Relaxed structures from a DFT study of these cases:
- HfCl4 adsorbed on a full inhibitor layer of benzotriazole (bound by benzotriazole + OH* → C6H4N3* + H2O; 2.1 per nm²) on amorphous SiO2 with 4.1 OH per nm²
- the reaction O-H* + HfCl4 → O-HfCl3* + HCl at a full inhibitor layer of benzotriazole (bound by benzotriazole + OH* → C6H4N3* + H2O; 2.1 per nm²) on amorphous SiO2 with 4.1 OH per nm²
- the reaction [C6H4N3]* + HfCl4 → Cl* + [C6H4N3]HfCl3 at a full inhibitor layer of benzotriazole (bound by benzotriazole + OH* → C6H4N3* + H2O; 2.1 per nm²) on amorphous SiO2 with 4.1 OH per nm²
- HfCl4 adsorbed on a full inhibitor layer of benzotriazole (bound by benzotriazole + OH* → C6H4N3* + H2O; 2.1 per nm²), less one molecule per cell, on amorphous SiO2 with 4.1 OH per nm²
- the reaction O-H* + HfCl4 → O-HfCl3* + HCl at a full inhibitor layer of benzotriazole (bound by benzotriazole + OH* → C6H4N3* + H2O; 2.1 per nm²), less one molecule per cell, on amorphous SiO2 with 4.1 OH per nm²
- the reaction [C6H4N3]* + HfCl4 → Cl* + [C6H4N3]HfCl3 at a full inhibitor layer of benzotriazole (bound by benzotriazole + OH* → C6H4N3* + H2O; 2.1 per nm²), less one molecule per cell, on amorphous SiO2 with 4.1 OH per nm²

They can include metastable forms and reference structures, such as a clean host or a free molecule. Learned potentials proposed many of the starting structures, and made any amorphous part.

A slab (C18Cl4H21HfN9O57Si29), relaxed in r2SCAN+rVV10 with the first 34 atoms held:
139
Lattice="12.0481 0 0 -0.1842 12.0409 0 0 0 27.5" pbc="T T F"
H 6.495 8.504 6
H 1.397 2.37 6.221
H 5.891 4.253 6.189
H 11.44 11.547 6.235
O 0.269 11.591 6.618
O 0.771 2.226 6.933
O 8.161 3.645 7.092
H 10.633 4.226 7.212
Si 6.606 3.958 7.436
Si 6.571 8.685 7.449
Si 0.771 0.764 7.654
O 7.192 10.182 7.743
H 2.94 4.14 7.884
Si 9.444 3.98 8.027
O 5.941 2.668 8.148
O 7.549 7.546 8.092
O 5.076 8.57 8.086
O 2.237 0.405 8.21
O 6.488 5.182 8.481
O 9.145 0.083 8.704
O 11.695 0.874 8.784
O 9.067 5.368 8.81
O 3.884 10.753 8.875
O 9.703 2.679 8.951
Si 7.654 6.183 8.968
Si 7.948 10.878 9
Si 3.326 0.06 9.347
Si 10.2 1.178 9.301
Si 4.285 9.267 9.312
O 8.806 9.659 9.647
O 2.968 8.441 9.835
O 6.863 11.426 10.101
O 5.329 9.28 10.562
O 2.308 11.819 10.685
Si 3.011 4.297 9.332
O 3.004 5.893 9.473
O 4.47 1.164 9.657
Si 5.358 2.513 9.658
O 4.382 3.746 9.99
O 1.802 3.596 10.156
O 7.295 6.465 10.511
Si 2.85 7.024 10.583
O 6.552 2.614 10.759
O 10.349 1.112 10.908
Si 9.21 9.484 11.211
O 1.415 6.784 11.314
O 10.694 10.007 11.493
O 11.745 3.298 11.581
O 4.138 7.035 11.583
Si 1.319 3.316 11.681
O 9.021 7.965 11.719
Si 7.106 11.477 11.713
O 9.042 3.177 11.781
Si 10.464 2.379 11.924
Si 7.674 7.094 11.936
Si 4.976 8.401 11.922
Si 7.599 2.444 11.978
Si 2.006 0.287 12.142
O 7.93 0.865 12.092
O 8.183 10.356 12.084
O 1.966 1.92 12.214
O 0.323 11.807 12.361
O 6.416 7.952 12.526
O 1.759 4.572 12.649
O 5.869 11.255 12.729
Si 1.23 6.11 12.786
Si 11.388 10.63 12.817
O 3.995 9.242 12.885
O 8.033 5.929 12.991
O 2.775 11.619 13.242
O 10.732 1.851 13.422
O 7.027 2.846 13.44
O 0.167 9.373 13.423
O 11.785 6.029 13.459
O 1.946 7.229 13.733
O 10.265 11.301 13.803
Si 3.379 10.295 13.956
Si 10.19 0.737 14.446
Si 1.149 8.512 14.383
Si 5.975 11.285 14.385
Si 8.523 5.814 14.51
O 6.22 0.782 14.831
Si 7.29 1.974 14.795
O 8.736 1.241 14.918
O 8.887 4.3 14.877
Si 11.32 6.527 14.94
O 9.741 6.814 14.884
O 2.279 9.536 14.885
O 4.567 10.727 14.943
O 7.241 10.491 14.961
H 7.266 9.533 15.115
O 0.129 7.803 15.446
N 7.177 6.379 15.515
H 9.405 4.269 15.736
N 0.444 0.401 15.755
N 6.158 5.543 15.752
N 11.191 0.698 15.898
H 6.652 3.871 15.891
N 7 7.636 15.907
O 6.883 2.907 16.095
N 11.581 5.273 16.175
C 5.231 6.32 16.354
C 5.779 7.627 16.477
Cl 3.891 2.439 16.568
N 0.749 5.082 16.68
H 3.476 5.069 16.654
C 3.932 6.037 16.805
N 10.575 4.693 16.858
H 2.761 11.651 16.87
C 0.822 0.07 17.003
N 10.678 0.563 17.123
C 5.082 8.661 17.126
H 5.519 9.644 17.242
C 3.256 7.068 17.408
C 1.89 11.716 17.509
C 3.829 8.354 17.586
C 0.536 4.328 17.773
H 2.243 6.9 17.75
C 11.731 0.163 17.855
C 11.185 4.087 17.888
Cl 7.06 0.374 17.986
Hf 5.763 2.306 17.981
H 3.237 9.116 18.078
C 1.437 3.846 18.742
H 2.502 4.013 18.661
Cl 6.769 4.252 18.819
C 1.95 11.428 18.849
C 10.645 3.378 18.976
H 9.581 3.205 19.061
C 11.627 11.879 19.221
H 2.898 11.145 19.291
C 0.809 11.499 19.693
C 0.893 3.168 19.801
Cl 4.523 1.86 19.924
C 11.541 2.95 19.921
H 10.753 11.929 19.856
H 1.548 2.783 20.572
H 0.925 11.243 20.74
H 11.178 2.419 20.792

A slab (C18Cl4H21HfN9O57Si29), relaxed in r2SCAN+rVV10 with the first 34 atoms held:
139
Lattice="12.0481 0 0 -0.1842 12.0409 0 0 0 27.5" pbc="T T F"
H 6.495 8.504 6
H 1.397 2.37 6.221
H 5.891 4.253 6.189
H 11.44 11.547 6.235
O 0.269 11.591 6.618
O 0.771 2.226 6.933
O 8.161 3.645 7.092
H 10.633 4.226 7.212
Si 6.606 3.958 7.436
Si 6.571 8.685 7.449
Si 0.771 0.764 7.654
O 7.192 10.182 7.743
H 2.94 4.14 7.884
Si 9.444 3.98 8.027
O 5.941 2.668 8.148
O 7.549 7.546 8.092
O 5.076 8.57 8.086
O 2.237 0.405 8.21
O 6.488 5.182 8.481
O 9.145 0.083 8.704
O 11.695 0.874 8.784
O 9.067 5.368 8.81
O 3.884 10.753 8.875
O 9.703 2.679 8.951
Si 7.654 6.183 8.968
Si 7.948 10.878 9
Si 3.326 0.06 9.347
Si 10.2 1.178 9.301
Si 4.285 9.267 9.312
O 8.806 9.659 9.647
O 2.968 8.441 9.835
O 6.863 11.426 10.101
O 5.329 9.28 10.562
O 2.308 11.819 10.685
Si 3.013 4.297 9.331
O 3.012 5.893 9.471
O 4.469 1.163 9.656
Si 5.359 2.511 9.661
O 4.382 3.745 9.99
O 1.799 3.602 10.152
O 7.294 6.468 10.511
Si 2.855 7.024 10.58
O 6.536 2.603 10.783
O 10.351 1.118 10.905
Si 9.208 9.477 11.208
O 1.416 6.787 11.305
O 10.697 9.999 11.47
O 11.736 3.312 11.569
O 4.138 7.036 11.586
Si 1.31 3.32 11.675
O 9.025 7.961 11.72
Si 7.111 11.479 11.715
O 9.024 3.183 11.771
Si 10.452 2.395 11.909
Si 7.679 7.088 11.939
Si 4.979 8.401 11.924
Si 7.593 2.433 11.996
Si 2.007 0.291 12.14
O 7.953 0.859 12.086
O 8.179 10.346 12.083
O 1.96 1.923 12.203
O 0.326 11.806 12.364
O 6.418 7.947 12.528
O 1.755 4.573 12.645
O 5.88 11.281 12.744
Si 1.228 6.112 12.774
Si 11.391 10.617 12.791
O 3.998 9.251 12.881
O 8.05 5.919 12.982
O 2.773 11.629 13.25
O 10.717 1.86 13.4
O 11.779 6.04 13.436
O 0.181 9.369 13.398
O 7.033 2.799 13.474
O 1.947 7.221 13.732
O 10.262 11.281 13.774
Si 3.384 10.301 13.959
Si 10.221 0.724 14.414
Si 1.153 8.511 14.372
Si 5.986 11.287 14.402
Si 8.566 5.728 14.487
Si 7.329 1.951 14.845
O 8.971 4.214 14.763
O 6.244 0.769 14.903
O 8.777 1.204 14.942
Si 11.348 6.516 14.937
O 9.761 6.734 14.92
O 2.277 9.54 14.88
O 4.575 10.725 14.942
H 7.301 9.516 15.047
O 7.25 10.479 14.965
O 0.121 7.816 15.43
H 9.667 4.093 15.497
N 7.216 6.271 15.5
N 0.594 1.084 15.562
N 11.373 0.697 15.753
N 6.167 5.479 15.751
H 6.638 3.85 15.901
N 7.095 7.534 15.89
O 6.981 2.92 16.135
N 11.73 5.265 16.149
H 3.322 1.109 16.355
C 5.279 6.295 16.363
N 10.928 4.233 16.46
C 5.883 7.579 16.473
C 1.247 0.492 16.578
H 3.47 5.127 16.691
C 3.969 6.078 16.818
N 10.961 11.913 16.779
C 2.605 0.544 16.937
N 0.746 5.407 16.933
C 5.239 8.652 17.109
H 5.721 9.615 17.209
C 0.126 11.774 17.339
C 3.342 7.15 17.408
C 11.504 3.67 17.534
C 3.973 8.409 17.571
H 2.319 7.036 17.739
C 0.635 4.409 17.825
Cl 7.773 0.575 17.949
H 3.416 9.205 18.047
H 10.217 2.011 18.122
C 2.786 11.893 18.064
Cl 4.652 3.008 18.241
C 11.103 2.592 18.34
Cl 8.191 4.714 18.337
Hf 6.953 2.72 18.417
H 3.821 11.913 18.386
C 0.522 11.068 18.488
C 1.849 11.151 18.833
C 1.457 4.08 18.918
H 2.356 4.64 19.135
H 11.854 10.504 19.072
C 11.912 2.295 19.407
C 1.053 3.021 19.689
H 2.201 10.638 19.721
H 11.643 1.473 20.058
H 1.651 2.724 20.541
Cl 7.04 2.482 20.737

A slab (C18Cl4H21HfN9O57Si29), relaxed in r2SCAN+rVV10 with the first 34 atoms held:
139
Lattice="12.0481 0 0 -0.1842 12.0409 0 0 0 27.5" pbc="T T F"
H 6.495 8.504 6
H 1.397 2.37 6.221
H 5.891 4.253 6.189
H 11.44 11.547 6.235
O 0.269 11.591 6.618
O 0.771 2.226 6.933
O 8.161 3.645 7.092
H 10.633 4.226 7.212
Si 6.606 3.958 7.436
Si 6.571 8.685 7.449
Si 0.771 0.764 7.654
O 7.192 10.182 7.743
H 2.94 4.14 7.884
Si 9.444 3.98 8.027
O 5.941 2.668 8.148
O 7.549 7.546 8.092
O 5.076 8.57 8.086
O 2.237 0.405 8.21
O 6.488 5.182 8.481
O 9.145 0.083 8.704
O 11.695 0.874 8.784
O 9.067 5.368 8.81
O 3.884 10.753 8.875
O 9.703 2.679 8.951
Si 7.654 6.183 8.968
Si 7.948 10.878 9
Si 3.326 0.06 9.347
Si 10.2 1.178 9.301
Si 4.285 9.267 9.312
O 8.806 9.659 9.647
O 2.968 8.441 9.835
O 6.863 11.426 10.101
O 5.329 9.28 10.562
O 2.308 11.819 10.685
Si 3.011 4.297 9.332
O 3 5.893 9.473
O 4.469 1.165 9.657
Si 5.358 2.514 9.658
O 4.383 3.748 9.988
O 1.803 3.595 10.156
O 7.296 6.465 10.512
Si 2.85 7.025 10.584
O 6.552 2.617 10.758
O 10.348 1.111 10.907
Si 9.212 9.484 11.21
O 1.415 6.785 11.317
O 10.697 10.006 11.491
O 11.745 3.295 11.577
O 4.139 7.035 11.583
Si 1.319 3.315 11.681
O 9.022 7.966 11.717
Si 7.106 11.477 11.713
O 9.043 3.175 11.782
Si 10.465 2.377 11.924
Si 7.675 7.096 11.936
Si 4.976 8.401 11.922
Si 7.599 2.444 11.977
Si 2.009 0.286 12.143
O 7.929 0.865 12.09
O 8.188 10.358 12.083
O 1.966 1.919 12.213
O 0.327 11.803 12.363
O 6.417 7.954 12.525
O 1.756 4.571 12.649
O 5.872 11.25 12.73
Si 1.23 6.109 12.789
Si 11.391 10.626 12.816
O 3.993 9.242 12.884
O 8.033 5.932 12.993
O 2.779 11.621 13.243
O 10.737 1.849 13.422
O 7.025 2.845 13.439
O 0.167 9.368 13.422
O 11.785 6.029 13.463
O 1.947 7.226 13.737
O 10.269 11.299 13.802
Si 3.38 10.295 13.957
Si 10.192 0.735 14.444
Si 1.15 8.51 14.385
Si 5.978 11.279 14.386
Si 8.517 5.82 14.514
O 6.221 0.777 14.829
Si 7.29 1.97 14.792
O 8.736 1.239 14.909
O 8.873 4.305 14.883
Si 11.319 6.527 14.944
O 9.74 6.814 14.889
O 2.278 9.538 14.884
O 4.57 10.722 14.943
O 7.244 10.485 14.96
H 7.264 9.53 15.132
O 0.13 7.802 15.448
N 7.171 6.391 15.515
H 9.402 4.273 15.738
N 6.153 5.553 15.747
N 0.446 0.437 15.779
N 11.183 0.695 15.903
H 6.661 3.862 15.893
N 6.991 7.647 15.911
O 6.884 2.9 16.096
N 11.58 5.271 16.178
C 5.225 6.326 16.35
Cl 3.891 2.432 16.549
C 5.769 7.634 16.479
H 3.472 5.069 16.642
N 0.746 5.075 16.684
N 10.575 4.67 16.845
C 3.924 6.038 16.797
H 2.756 11.707 16.924
C 0.803 0.063 17.022
N 10.644 0.491 17.108
C 5.069 8.663 17.132
H 5.503 9.647 17.256
C 3.245 7.065 17.403
C 1.869 11.722 17.544
C 3.815 8.351 17.588
H 2.231 6.893 17.741
C 11.69 0.088 17.847
C 0.533 4.297 17.76
C 11.183 4.044 17.864
Cl 7.066 0.368 17.979
Hf 5.755 2.292 17.974
H 3.221 9.109 18.083
H 2.497 3.972 18.648
C 1.433 3.795 18.72
Cl 6.747 4.239 18.821
C 10.644 3.304 18.93
C 1.905 11.382 18.872
H 9.58 3.121 19.006
C 11.562 11.753 19.202
H 2.85 11.108 19.326
C 0.742 11.388 19.69
C 0.889 3.082 19.755
H 10.671 11.753 19.816
Cl 4.506 1.824 19.905
C 11.538 2.851 19.864
H 1.544 2.677 20.517
H 11.176 2.29 20.717
H 0.84 11.093 20.728

A slab (C18Cl4H21HfN9O57Si29), relaxed in r2SCAN+rVV10 with the first 34 atoms held:
139
Lattice="12.0481 0 0 -0.1842 12.0409 0 0 0 27.5" pbc="T T F"
H 6.495 8.504 6
H 1.397 2.37 6.221
H 5.891 4.253 6.189
H 11.44 11.547 6.235
O 0.269 11.591 6.618
O 0.771 2.226 6.933
O 8.161 3.645 7.092
H 10.633 4.226 7.212
Si 6.606 3.958 7.436
Si 6.571 8.685 7.449
Si 0.771 0.764 7.654
O 7.192 10.182 7.743
H 2.94 4.14 7.884
Si 9.444 3.98 8.027
O 5.941 2.668 8.148
O 7.549 7.546 8.092
O 5.076 8.57 8.086
O 2.237 0.405 8.21
O 6.488 5.182 8.481
O 9.145 0.083 8.704
O 11.695 0.874 8.784
O 9.067 5.368 8.81
O 3.884 10.753 8.875
O 9.703 2.679 8.951
Si 7.654 6.183 8.968
Si 7.948 10.878 9
Si 3.326 0.06 9.347
Si 10.2 1.178 9.301
Si 4.285 9.267 9.312
O 8.806 9.659 9.647
O 2.968 8.441 9.835
O 6.863 11.426 10.101
O 5.329 9.28 10.562
O 2.308 11.819 10.685
Si 2.993 4.296 9.334
O 2.964 5.888 9.49
O 4.471 1.167 9.662
Si 5.356 2.523 9.667
O 4.369 3.752 9.983
O 1.786 3.581 10.15
O 7.313 6.446 10.527
Si 2.837 7.032 10.593
O 6.519 2.652 10.811
O 10.316 1.081 10.906
Si 9.224 9.481 11.203
O 1.401 6.844 11.326
O 10.728 9.978 11.425
O 11.725 3.248 11.571
O 4.136 7.032 11.58
Si 1.293 3.319 11.676
O 9.008 7.972 11.732
Si 7.106 11.464 11.711
O 9.04 3.166 11.779
Si 10.446 2.341 11.926
Si 7.659 7.102 11.95
Si 4.958 8.407 11.918
Si 7.592 2.455 12.012
Si 2.013 0.308 12.134
O 7.876 0.87 12.095
O 8.233 10.391 12.078
O 1.983 1.942 12.223
O 0.314 11.857 12.308
O 6.402 7.976 12.52
O 1.664 4.605 12.619
Si 11.458 10.603 12.725
O 5.877 11.182 12.72
Si 1.144 6.14 12.772
O 3.944 9.242 12.855
O 7.978 5.982 13.082
O 0.336 9.381 13.232
O 11.645 6.199 13.329
O 2.753 11.63 13.256
O 10.696 1.793 13.422
O 7.153 2.845 13.534
O 1.898 7.171 13.792
O 10.341 11.195 13.759
Si 3.357 10.29 13.948
Si 1.154 8.53 14.34
Si 10.211 0.609 14.399
Si 5.957 11.242 14.376
Si 8.32 6.12 14.645
O 6.144 0.765 14.755
O 8.72 0.991 14.835
Si 7.331 1.829 14.809
Si 11.203 6.691 14.82
O 9.63 7.025 14.889
O 2.282 9.522 14.897
O 4.557 10.678 14.935
O 7.224 10.48 14.978
O 0 7.973 15.343
O 8.636 4.724 15.398
H 7.155 9.584 15.378
H 7.91 4.074 15.544
N 5.889 5.971 15.5
N 6.914 6.825 15.453
N 0.494 4.461 15.582
N 11.159 0.591 15.888
N 11.637 5.388 15.922
N 0.118 12.019 15.867
N 6.742 7.989 16.084
O 7.219 2.69 16.178
C 4.96 6.625 16.218
H 2.424 2.495 16.297
H 3.261 5.275 16.295
C 3.668 6.229 16.603
C 5.498 7.886 16.6
C 0.912 3.991 16.77
H 8.945 4.627 17.038
N 10.692 0.955 17.084
C 1.901 3.037 17.076
N 11.443 5.582 17.23
H 2.409 11.01 17.192
C 0.466 11.981 17.163
C 2.97 7.105 17.394
C 4.767 8.771 17.413
H 1.972 6.848 17.727
H 5.174 9.729 17.711
Cl 5.198 0.774 17.825
C 0.225 4.695 17.803
C 3.521 8.351 17.802
C 1.614 11.453 17.779
C 11.659 0.548 17.926
Hf 6.771 2.478 18.095
Cl 8.839 4.262 18.318
C 2.183 2.852 18.405
H 2.918 8.988 18.437
H 2.949 2.144 18.688
Cl 5.404 4.165 18.904
C 1.667 11.533 19.148
C 0.505 4.461 19.161
C 11.738 0.623 19.328
C 1.493 3.55 19.432
H 2.534 11.148 19.673
Cl 8.017 1.409 19.761
C 0.809 0.084 19.912
H 10.949 1.085 19.907
H -0.021 4.996 19.941
H 1.766 3.347 20.46
H 0.913 0.114 20.99

A slab (C18Cl3H20HfN9O57Si29), relaxed in r2SCAN+rVV10 with the first 34 atoms held:
137
Lattice="12.0481 0 0 -0.1842 12.0409 0 0 0 27.5" pbc="T T F"
H 6.495 8.504 6
H 1.397 2.37 6.221
H 5.891 4.253 6.189
H 11.44 11.547 6.235
O 0.269 11.591 6.618
O 0.771 2.226 6.933
O 8.161 3.645 7.092
H 10.633 4.226 7.212
Si 6.606 3.958 7.436
Si 6.571 8.685 7.449
Si 0.771 0.764 7.654
O 7.192 10.182 7.743
H 2.94 4.14 7.884
Si 9.444 3.98 8.027
O 5.941 2.668 8.148
O 7.549 7.546 8.092
O 5.076 8.57 8.086
O 2.237 0.405 8.21
O 6.488 5.182 8.481
O 9.145 0.083 8.704
O 11.695 0.874 8.784
O 9.067 5.368 8.81
O 3.884 10.753 8.875
O 9.703 2.679 8.951
Si 7.654 6.183 8.968
Si 7.948 10.878 9
Si 3.326 0.06 9.347
Si 10.2 1.178 9.301
Si 4.285 9.267 9.312
O 8.806 9.659 9.647
O 2.968 8.441 9.835
O 6.863 11.426 10.101
O 5.329 9.28 10.562
O 2.308 11.819 10.685
Si 2.972 4.283 9.332
O 2.931 5.875 9.503
O 4.473 1.167 9.666
Si 5.351 2.53 9.666
O 4.353 3.75 9.981
O 1.767 3.533 10.124
O 7.314 6.456 10.525
Si 2.834 7.032 10.594
O 6.515 2.69 10.806
O 10.335 1.097 10.907
Si 9.222 9.48 11.204
O 1.406 6.872 11.341
O 10.735 9.958 11.415
O 11.726 3.255 11.618
O 4.141 7.027 11.572
Si 1.298 3.306 11.665
O 9.007 7.976 11.736
Si 7.112 11.472 11.712
O 9.042 3.168 11.839
Si 4.961 8.401 11.914
O 7.905 0.883 11.996
Si 10.449 2.337 11.953
Si 7.583 2.453 12.003
Si 7.66 7.103 11.956
Si 2.016 0.297 12.134
O 8.243 10.402 12.085
O 1.974 1.928 12.231
O 0.328 11.815 12.31
O 6.402 7.979 12.52
O 1.727 4.604 12.558
Si 11.501 10.537 12.71
Si 1.177 6.121 12.769
O 3.951 9.248 12.848
O 5.904 11.251 12.767
O 7.975 5.98 13.071
O 0.376 9.311 13.199
O 11.678 6.189 13.307
O 2.75 11.626 13.266
O 10.718 1.731 13.433
O 7.077 2.745 13.529
O 1.942 7.127 13.81
O 10.428 11.107 13.802
Si 3.35 10.277 13.949
Si 10.19 0.521 14.347
Si 1.176 8.477 14.339
Si 5.956 11.216 14.427
O 8.643 0.756 14.599
Si 8.43 5.935 14.615
Si 7.361 1.74 14.782
Si 11.248 6.625 14.822
O 6.141 0.715 14.941
O 9.676 6.939 14.88
O 2.273 9.508 14.897
O 4.534 10.667 14.947
O 7.176 10.359 14.997
O 8.91 4.493 15.08
N 0.571 4.387 15.271
O 0.025 7.925 15.346
H 7.089 9.416 15.266
H 2.53 2.349 15.454
H 8.336 3.919 15.622
N 7.07 6.486 15.612
N 11.797 5.281 15.837
N 6.74 7.745 15.924
N 10.924 0.605 15.976
N 0.05 0.006 16.06
N 6.243 5.537 16.052
O 7.645 2.503 16.178
C 1.117 3.757 16.322
C 2.111 2.762 16.363
C 5.608 7.606 16.642
C 5.291 6.22 16.712
N 10.367 0.952 17.163
N 11.758 5.297 17.168
H 5.053 9.62 17.249
C 4.802 8.569 17.277
H 3.915 4.706 17.445
C 4.148 5.761 17.39
C 0.122 11.969 17.372
C 0.573 4.321 17.512
H 2.023 10.936 17.459
C 2.542 2.377 17.608
H 3.333 1.643 17.697
C 3.688 8.1 17.927
Hf 8.14 1.853 17.953
C 3.36 6.718 17.977
C 1.216 11.381 18.028
C 11.274 0.523 18.076
H 3.03 8.8 18.429
Cl 7.707 11.609 18.424
H 2.463 6.418 18.506
C 1.992 2.927 18.798
C 1.006 3.883 18.778
Cl 6.125 2.482 18.975
Cl 9.49 3.387 19.081
C 1.189 11.4 19.398
C 11.27 0.531 19.483
H 2.375 2.576 19.749
H 0.589 4.299 19.686
H 2.004 10.96 19.96
H 10.466 0.968 20.056
C 0.111 11.987 20.109
H 0.136 11.968 21.192

A slab (C18Cl4H21HfN9O57Si29), relaxed in r2SCAN+rVV10 with the first 34 atoms held:
139
Lattice="12.0481 0 0 -0.1842 12.0409 0 0 0 27.5" pbc="T T F"
H 6.495 8.504 6
H 1.397 2.37 6.221
H 5.891 4.253 6.189
H 11.44 11.547 6.235
O 0.269 11.591 6.618
O 0.771 2.226 6.933
O 8.161 3.645 7.092
H 10.633 4.226 7.212
Si 6.606 3.958 7.436
Si 6.571 8.685 7.449
Si 0.771 0.764 7.654
O 7.192 10.182 7.743
H 2.94 4.14 7.884
Si 9.444 3.98 8.027
O 5.941 2.668 8.148
O 7.549 7.546 8.092
O 5.076 8.57 8.086
O 2.237 0.405 8.21
O 6.488 5.182 8.481
O 9.145 0.083 8.704
O 11.695 0.874 8.784
O 9.067 5.368 8.81
O 3.884 10.753 8.875
O 9.703 2.679 8.951
Si 7.654 6.183 8.968
Si 7.948 10.878 9
Si 3.326 0.06 9.347
Si 10.2 1.178 9.301
Si 4.285 9.267 9.312
O 8.806 9.659 9.647
O 2.968 8.441 9.835
O 6.863 11.426 10.101
O 5.329 9.28 10.562
O 2.308 11.819 10.685
Si 3.009 4.302 9.33
O 3.001 5.895 9.492
O 4.472 1.164 9.659
Si 5.36 2.516 9.667
O 4.377 3.747 9.988
O 1.79 3.594 10.134
O 7.295 6.46 10.516
Si 2.839 7.033 10.598
O 6.524 2.621 10.808
O 10.367 1.125 10.9
Si 9.193 9.461 11.215
O 1.403 6.779 11.332
O 10.688 9.968 11.461
O 11.746 3.328 11.595
O 4.116 7.057 11.612
O 9.043 3.196 11.728
Si 1.321 3.33 11.664
O 8.997 7.951 11.741
Si 7.127 11.501 11.703
Si 10.461 2.4 11.907
Si 4.962 8.42 11.938
O 7.981 0.875 12.043
Si 7.619 2.451 11.994
Si 7.636 7.089 11.956
Si 1.985 0.307 12.12
O 8.183 10.361 12.104
O 1.96 1.935 12.203
O 0.294 11.832 12.273
O 6.415 8.004 12.509
O 1.816 4.568 12.627
Si 11.449 10.593 12.74
O 5.893 11.347 12.742
Si 1.269 6.098 12.811
O 3.989 9.335 12.842
O 7.899 5.924 13.039
O 2.726 11.658 13.25
O 0.324 9.372 13.257
O 10.716 1.816 13.384
O 7.145 2.792 13.507
O 11.882 5.94 13.573
O 1.994 7.234 13.728
O 10.357 11.205 13.797
Si 3.353 10.335 13.94
Si 1.199 8.534 14.33
Si 10.289 0.654 14.398
O 9.326 4.204 14.439
Si 8.659 5.662 14.424
Si 5.901 11.401 14.379
H 3.322 4.92 14.63
O 9.762 6.825 14.698
H 7.957 10.434 14.779
O 6.239 0.846 14.919
O 8.78 0.944 14.856
Si 7.45 1.918 14.868
O 2.305 9.548 14.894
O 4.515 10.833 14.931
Si 11.33 6.602 14.959
O 7.018 10.36 15.008
N 4.825 7.297 15.1
H 9.842 4.082 15.297
O 0.11 7.92 15.361
N 0.614 0.38 15.521
C 3.42 5.285 15.644
N 11.398 0.757 15.766
C 4.141 6.453 15.929
N 5.401 8.156 15.892
Cl 7.399 5.849 16.047
O 7.444 2.754 16.23
H 7.289 3.706 16.234
H 3.35 0.178 16.323
N 11.467 5.6 16.435
H 2.34 3.681 16.546
Cl 9.207 9.321 16.514
C 1.265 0.74 16.642
N 10.659 4.54 16.635
C 2.893 4.598 16.716
N 11.161 1.332 16.941
C 2.624 0.62 16.991
Hf 6.881 9.243 17.098
N 5.145 7.953 17.204
C 4.344 6.867 17.271
C 0.323 1.331 17.534
N 11.944 6.162 17.546
Cl 6.122 11.281 17.914
C 10.589 4.416 17.967
C 3.067 5.043 18.048
C 2.99 1.094 18.226
H 9.187 2.795 18.324
C 3.795 6.17 18.353
H 4.026 1.025 18.532
C 11.414 5.426 18.535
C 0.72 1.799 18.801
C 9.818 3.553 18.768
H 2.62 4.461 18.845
C 2.049 1.669 19.12
Cl 7.51 8.238 19.136
H 3.954 6.499 19.372
H 0.007 2.233 19.488
C 11.528 5.572 19.93
H 2.398 2.012 20.087
C 9.919 3.74 20.123
H 0.108 6.341 20.36
C 10.77 4.726 20.697
H 9.334 3.115 20.787
H 10.799 4.814 21.776
